Relaxed crystal structures

ZnFeOCl3 (P21), relaxed in r2SCAN+U+rVV10:
{"group": "P2_1", "cell": {"a": 7.572, "b": 6.07, "c": 6.04, "beta": 85.81}, "sites": [["Fe", "2a", 0.0944, 0.443, 0.0791], ["Zn", "2a", 0.3789, 0.3419, 0.5878], ["O", "2a", 0.0279, 0.1767, -0.0023], ["Cl", "2a", 0.125, 0.4748, 0.4605], ["Cl", "2a", 0.3871, 0.48, 0.9375], ["Cl", "2a", 0.365, 0.9692, 0.5863]]}

ZnFeOCl3 (Pmm2), relaxed in r2SCAN+U+rVV10:
{"group": "Pmm2", "cell": {"a": 3.688, "b": 3.457, "c": 18.736}, "sites": [["Fe", "1b", 0, 0.5, 0.0476], ["Fe", "1c", 0.5, 0, 0.9491], ["O", "1a", 0, 0, 0.9797], ["O", "1d", 0.5, 0.5, 0.0173], ["Cl", "1a", 0, 0, 0.1363], ["Cl", "1d", 0.5, 0.5, 0.8607], ["Cl", "1d", 0.5, 0.5, 0.2785], ["Zn", "1b", 0, 0.5, 0.3497], ["Cl", "1a", 0, 0, 0.427], ["Cl", "1d", 0.5, 0.5, 0.5705], ["Zn", "1b", 0, 0.5, 0.6417], ["Cl", "1a", 0, 0, 0.719]]}

Zn2FeOCl5 (Pmm2), relaxed in r2SCAN+U+rVV10:
{"group": "Pmm2", "cell": {"a": 3.665, "b": 3.513, "c": 29.55}, "sites": [["Fe", "1b", 0, 0.5, 0.0313], ["Fe", "1c", 0.5, 0, 0.9686], ["O", "1a", 0, 0, 0.9882], ["O", "1d", 0.5, 0.5, 0.0118], ["Cl", "1a", 0, 0, 0.087], ["Cl", "1d", 0.5, 0.5, 0.9131], ["Cl", "1d", 0.5, 0.5, 0.1767], ["Zn", "1b", 0, 0.5, 0.2223], ["Cl", "1a", 0, 0, 0.2704], ["Cl", "1d", 0.5, 0.5, 0.3612], ["Zn", "1b", 0, 0.5, 0.4067], ["Cl", "1a", 0, 0, 0.4549], ["Cl", "1d", 0.5, 0.5, 0.5457], ["Zn", "1b", 0, 0.5, 0.5913], ["Cl", "1a", 0, 0, 0.6394], ["Cl", "1d", 0.5, 0.5, 0.7302], ["Zn", "1b", 0, 0.5, 0.7758], ["Cl", "1a", 0, 0, 0.8239]]}

Zn2FeOCl5 (Amm2), relaxed in r2SCAN+U+rVV10:
{"group": "Amm2", "cell": {"a": 3.705, "b": 3.682, "c": 57.683}, "sites": [["Fe", "2a", 0, 0, 0.5197], ["Fe", "2b", 0.5, 0, 0.4788], ["O", "2b", 0.5, 0, 0.5133], ["O", "2a", 0, 0, 0.4852], ["Cl", "2a", 0, 0, 0.0447], ["Cl", "2b", 0.5, 0, 0.9538], ["Cl", "2b", 0.5, 0, 0.5896], ["Zn", "2a", 0, 0, 0.6126], ["Cl", "2a", 0, 0, 0.1358], ["Cl", "2b", 0.5, 0, 0.6809], ["Zn", "2a", 0, 0, 0.7039], ["Cl", "2a", 0, 0, 0.2272], ["Cl", "2b", 0.5, 0, 0.7723], ["Zn", "2a", 0, 0, 0.7953], ["Cl", "2a", 0, 0, 0.3185], ["Cl", "2b", 0.5, 0, 0.8636], ["Zn", "2a", 0, 0, 0.8866], ["Cl", "2a", 0, 0, 0.4098]]}

FeOCl (P4/nmm), relaxed in r2SCAN+U+rVV10:
{"group": "P4/nmm", "origin": 1, "cell": {"a": 3.715, "c": 8.344}, "sites": [["O", "2a", 0, 0, 0], ["Fe", "2c", 0, 0.5, 0.0913], ["Cl", "2c", 0, 0.5, 0.3469]]}

Zn2FeOCl5 (Pmm2), relaxed in r2SCAN+U+rVV10:
{"group": "Pmm2", "cell": {"a": 3.687, "b": 3.687, "c": 29.42}, "sites": [["Fe", "1b", 0, 0.5, 0.026], ["Fe", "1c", 0.5, 0, 0.9731], ["O", "1a", 0, 0, -0.0005], ["O", "1d", 0.5, 0.5, -0.0005], ["Cl", "1b", 0, 0.5, 0.0985], ["Cl", "1c", 0.5, 0, 0.9006], ["Cl", "1c", 0.5, 0, 0.1867], ["Zn", "1a", 0, 0, 0.2322], ["Cl", "1b", 0, 0.5, 0.2776], ["Cl", "1c", 0.5, 0, 0.3663], ["Zn", "1a", 0, 0, 0.4118], ["Cl", "1b", 0, 0.5, 0.4571], ["Cl", "1c", 0.5, 0, 0.5439], ["Zn", "1d", 0.5, 0.5, 0.5893], ["Cl", "1b", 0, 0.5, 0.6347], ["Cl", "1c", 0.5, 0, 0.7215], ["Zn", "1a", 0, 0, 0.7669], ["Cl", "1b", 0, 0.5, 0.8124]]}

ZnFeOCl3 (P-4m2), relaxed in r2SCAN+U+rVV10:
{"group": "P-4m2", "cell": {"a": 3.695, "c": 18.934}, "sites": [["Fe", "2g", 0, 0.5, 0.0409], ["O", "1a", 0, 0, 0], ["O", "1b", 0.5, 0.5, 0], ["Cl", "2g", 0, 0.5, 0.1535], ["Cl", "2g", 0, 0.5, 0.7097], ["Cl", "2g", 0, 0.5, 0.4312], ["Zn", "2e", 0, 0, 0.3608]]}
